Relaxed structures: Fm-3m LiBr(100) on Cmc21 SrBi2Ta2O9(100)

2 cells of LiBr(100) on 1 of SrBi2Ta2O9(100), with [010] along [001]; the film is strained by +1.7% and +1.4% in the plane and −0.8% along its normal. The learned potential PET-MAD placed the film on the substrate, for up to three pairs of terminations. DFT then relaxed up to 6 Å on each side of the interface, with the rest of the substrate held and the rest of the film rigid, and the same atoms of each slab alone.

The interface (8 Bi, 14 Br, 14 Li, 36 O, 4 Sr and 8 Ta atoms), relaxed in r2SCAN+rVV10:
84
Lattice="5.518 0 0 0 5.5331 0 0 0 56" pbc="T T F"
O 1.393 0.342 6.515
O 4.155 5.213 6.515
Bi 5.297 0.95 7.625
Bi 2.537 4.596 7.613
O 2.872 0.779 8.926
O 0.115 4.758 8.926
Ta 2.834 1.353 10.727
O 4.294 2.709 10.665
O 1.533 2.82 10.671
Ta 0.074 4.178 10.726
O 1.445 0.042 11.185
O 4.205 5.49 11.187
Sr 0.034 1.392 12.803
O 2.891 1.611 12.803
O 0.132 3.922 12.803
Sr 2.792 4.141 12.803
O 1.41 0.084 14.516
O 4.169 5.449 14.516
Ta 2.833 1.373 14.905
O 4.364 2.648 14.904
O 1.605 2.885 14.904
Ta 0.073 4.16 14.905
O 2.911 1.032 16.753
O 0.152 4.501 16.753
Bi 5.305 1.216 17.747
Bi 2.546 4.317 17.747
O 1.296 0.055 19.024
O 4.055 2.712 18.959
O 1.296 2.821 18.959
O 4.055 5.478 19.024
Bi 2.546 1.55 20.236
Bi 5.305 3.983 20.236
O 0.152 1.734 21.23
O 2.911 3.799 21.23
O 1.605 0.118 23.079
Ta 0.073 1.393 23.079
Ta 2.833 4.14 23.079
O 4.364 5.415 23.079
O 4.169 2.682 23.468
O 1.41 2.851 23.468
O 0.132 1.156 25.18
Sr 2.792 1.375 25.18
Sr 0.034 4.158 25.18
O 2.891 4.378 25.18
O 4.198 2.732 26.767
O 1.439 2.801 26.768
Ta 0.096 1.425 27.255
Ta 2.855 4.108 27.255
O 1.514 0.028 27.352
O 4.273 5.505 27.352
O 0.028 2.1 29.019
O 2.787 3.434 29.019
Bi 3.424 1.772 30.389
Bi 0.665 3.764 30.387
O 1.542 2.104 31.29
O 4.301 3.434 31.289
Li 1.273 1.599 33.135
Li 4.033 3.941 33.134
Br 4.091 1.15 33.323
Br 1.332 4.389 33.321
Li 4.032 1.348 36.037
Br 1.29 1.435 35.985
Br 4.049 4.105 35.985
Li 1.274 4.197 36.036
Li 1.285 1.387 38.689
Br 4.044 1.387 38.689
Br 1.285 4.154 38.689
Li 4.044 4.154 38.689
Br 1.285 1.387 41.389
Li 4.044 1.387 41.389
Li 1.285 4.154 41.389
Br 4.044 4.154 41.389
Li 1.285 1.387 44.089
Br 4.044 1.387 44.089
Br 1.285 4.154 44.089
Li 4.044 4.154 44.089
Br 1.286 1.385 46.746
Br 4.045 4.152 46.746
Li 4.058 1.396 46.827
Li 1.299 4.162 46.827
Li 1.286 1.391 49.296
Li 4.045 4.158 49.296
Br 4.046 1.386 49.519
Br 1.287 4.153 49.519

The strained slab of Fm-3m LiBr(100) alone (14 Br and 14 Li atoms), relaxed in r2SCAN+rVV10:
28
Lattice="5.518 0 0 0 5.5331 0 0 0 30.24" pbc="T T F"
Br 4.036 1.384 6.99
Br 1.277 4.151 6.99
Li 1.275 1.386 7.214
Li 4.034 4.153 7.214
Li 4.035 1.386 9.682
Li 1.276 4.153 9.682
Br 1.277 1.385 9.763
Br 4.036 4.151 9.763
Li 1.276 1.386 12.42
Br 4.035 1.386 12.42
Br 1.276 4.152 12.42
Li 4.035 4.152 12.42
Br 1.276 1.386 15.12
Li 4.035 1.386 15.12
Li 1.276 4.152 15.12
Br 4.035 4.152 15.12
Li 1.276 1.386 17.819
Br 4.035 1.386 17.819
Br 1.276 4.152 17.819
Li 4.035 4.152 17.819
Br 1.276 1.383 20.477
Br 4.035 4.15 20.477
Li 4.048 1.394 20.558
Li 1.289 4.161 20.558
Li 1.277 1.39 23.026
Li 4.036 4.156 23.026
Br 4.036 1.385 23.25
Br 1.277 4.151 23.25
